Relaxed surfaces of CuPt (P-6m2)

Miller indices refer to the conventional cell with roughly a = 2.7 Å, c = 4.4 Å. A slab's termination, or an adsorbate's site, needn't be the most stable one. Unless it was free, the lattice is the bulk crystal's, which may come from another functional.

A (0001) slab with Pt beyond the crystal's formula (Cu3Pt4), relaxed in r2SCAN:
7
Lattice="2.7102 0 0 -1.3551 2.3471 0 0 0 27.1064" pbc="T T F"
Pt 0 1.565 7.14
Cu 0 0 9.259
Pt 0 1.565 11.405
Cu 0 0 13.553
Pt 0 1.565 15.701
Cu 0 0 17.848
Pt 0 1.565 19.966

A (0001) slab with Cu2 beyond the crystal's formula (Cu8Pt6), relaxed in r2SCAN:
14
Lattice="2.7102 0 0 0 4.6941 0 0 0 27.1064" pbc="T T F"
Pt 0 1.544 7.229
Cu 1.355 3.897 7.23
Cu 0 4.678 9.249
Cu 1.355 2.376 9.261
Pt 0 1.57 11.41
Pt 1.355 3.92 11.401
Cu 0 0.007 13.553
Cu 1.355 2.355 13.553
Pt 0 1.57 15.696
Pt 1.355 3.92 15.705
Cu 1.355 2.376 17.846
Cu 0 4.678 17.857
Pt 0 1.544 19.877
Cu 1.355 3.897 19.876

A (0001) slab with Pt3 beyond the crystal's formula (Cu2Pt5), relaxed in r2SCAN:
7
Lattice="2.7102 0 0 -1.3551 2.3471 0 0 0 27.1064" pbc="T T F"
Pt 0 0 6.864
Pt 0 1.565 9.288
Cu 0 0 11.405
Pt 0 1.565 13.553
Cu 0 0 15.701
Pt 0 1.565 17.818
Pt 0 0 20.243
